Relaxed structures from a DFT study of atomic F adsorbed on bare hexagonal La2O3(0001)

They can include metastable forms and reference structures, such as a clean host or a free molecule. Learned potentials proposed many of the starting structures, and made any amorphous part.

A slab (FLa36O54, net moment 1 μB), relaxed in r2SCAN+rVV10 with the first 45 atoms held:
91
Lattice="11.7859 0 0 -5.893 10.2069 0 0 0 27" pbc="T T F"
O 1.963 1.134 5
O 5.891 1.134 5
O 9.82 1.134 5
O -0.001 4.536 5
O 3.927 4.536 5
O 7.856 4.536 5
O -1.966 7.938 5
O 1.963 7.938 5
O 5.891 7.938 5
La -0.001 2.267 5.603
La 3.928 2.267 5.603
La 7.856 2.267 5.603
La -1.965 5.67 5.603
La 1.963 5.67 5.603
La 5.892 5.67 5.603
La -3.93 9.072 5.603
La -0.001 9.072 5.603
La 3.928 9.072 5.603
O 3.926 0 7.106
O 7.855 0 7.106
O 11.784 0 7.106
O 1.962 3.402 7.106
O 5.891 3.402 7.106
O 9.819 3.402 7.106
O -0.002 6.805 7.106
O 3.926 6.805 7.106
O 7.855 6.805 7.106
La 1.96 1.131 8.585
La 5.888 1.131 8.585
La 9.817 1.131 8.585
La -0.005 4.533 8.585
La 3.924 4.533 8.585
La 7.853 4.533 8.585
La -1.969 7.936 8.585
La 1.96 7.936 8.585
La 5.888 7.936 8.585
O -0.004 2.265 9.241
O 3.924 2.265 9.241
O 7.853 2.265 9.241
O -1.968 5.668 9.241
O 1.96 5.668 9.241
O 5.889 5.668 9.241
O -3.933 9.07 9.241
O -0.004 9.07 9.241
O 3.924 9.07 9.241
O 5.885 1.108 11.036
O 3.945 4.548 10.985
O 7.867 4.546 11.04
O -1.957 7.945 11.038
O 1.936 7.945 11.045
O 5.901 7.901 10.98
O 1.942 1.147 11.065
O 9.812 1.137 11.069
O -0.006 4.523 11.057
La -0.016 2.265 11.722
La 3.919 2.299 11.695
La 7.813 2.276 11.655
La -1.953 5.699 11.688
La 1.987 5.656 11.696
La 5.876 5.664 11.703
La 3.963 9.03 11.668
La -3.962 9.076 11.702
La -0.015 9.062 11.68
O 5.898 3.391 13.142
O 9.648 3.484 13.114
O 3.924 6.827 13.135
O 5.873 9.933 13.138
O 3.872 0.031 13.207
O 7.88 0.031 13.214
O 2.188 3.509 13.174
O -0.001 6.748 13.211
O -3.914 6.847 13.219
O -0.383 2.407 14.184
La 9.594 1.007 14.62
La 5.854 1.129 14.657
La 1.987 1.224 14.701
La 7.81 4.569 14.724
La 1.942 7.947 14.653
La -2.029 7.971 14.714
La 5.884 7.978 14.709
La 3.865 4.513 14.783
La 0.055 4.657 14.804
O -0.033 9.068 15.243
O 3.972 2.22 15.287
O 7.811 2.283 15.315
O -1.992 5.686 15.342
O 5.87 5.67 15.281
O 1.999 5.789 15.336
O -3.945 9.171 15.346
O 3.891 9.054 15.358
F 1.311 3.021 16.13
